Relaxed structures: Fm-3m LiI(100) on P63/mmc InGaO3(11-20)

4 cells of LiI(100) on 1 of InGaO3(11-20), with [001] along [1-100]; the film is strained by +0.7% and −3.6% in the plane and +1.3% along its normal. The learned potential PET-MAD placed the film on the substrate, for up to three pairs of terminations. DFT then relaxed up to 6 Å on each side of the interface, with the rest of the substrate held and the rest of the film rigid, and the same atoms of each slab alone.

The strained slab of Fm-3m LiI(100) alone (28 I and 28 Li atoms), relaxed in r2SCAN+rVV10:
56
Lattice="5.753 0 0 0 12.0271 0 0 0 32" pbc="T T F"
I 2.872 2.949 6.926
I 0.003 5.954 6.927
I 2.882 8.96 6.927
I 5.752 11.969 6.93
Li 5.745 2.953 7.229
Li 2.876 5.944 7.226
Li 0.003 8.968 7.231
Li 2.873 11.957 7.232
Li 2.865 2.946 9.857
Li 5.75 5.956 9.867
Li 2.884 8.959 9.857
Li 0.001 11.97 9.87
I 5.741 2.943 10.034
I 2.874 5.948 10.034
I 0.008 8.957 10.035
I 2.879 11.961 10.032
I 2.874 2.943 12.986
Li 5.751 2.943 12.986
Li 2.874 5.95 12.986
I 5.751 5.95 12.986
I 2.874 8.957 12.986
Li 5.751 8.957 12.986
Li 2.874 11.963 12.986
I 5.751 11.963 12.986
Li 2.874 2.943 16.01
I 5.751 2.943 16.01
I 2.874 5.95 16.01
Li 5.751 5.95 16.01
Li 2.874 8.957 16.01
I 5.751 8.957 16.01
I 2.874 11.963 16.01
Li 5.751 11.963 16.01
I 2.874 2.943 19.033
Li 5.751 2.943 19.033
Li 2.874 5.95 19.033
I 5.751 5.95 19.033
I 2.874 8.957 19.033
Li 5.751 8.957 19.033
Li 2.874 11.963 19.033
I 5.751 11.963 19.033
I 5.743 2.943 21.977
I 2.867 5.95 21.977
I 5.743 8.957 21.977
I 2.867 11.963 21.977
Li 2.868 2.954 22.144
Li 5.745 5.961 22.144
Li 2.868 8.967 22.144
Li 5.745 11.974 22.144
Li 0.003 2.95 24.787
Li 2.879 5.957 24.787
Li 0.003 8.964 24.787
Li 2.879 11.97 24.787
I 2.881 2.943 25.074
I 0.005 5.95 25.074
I 2.881 8.957 25.074
I 0.005 11.963 25.074
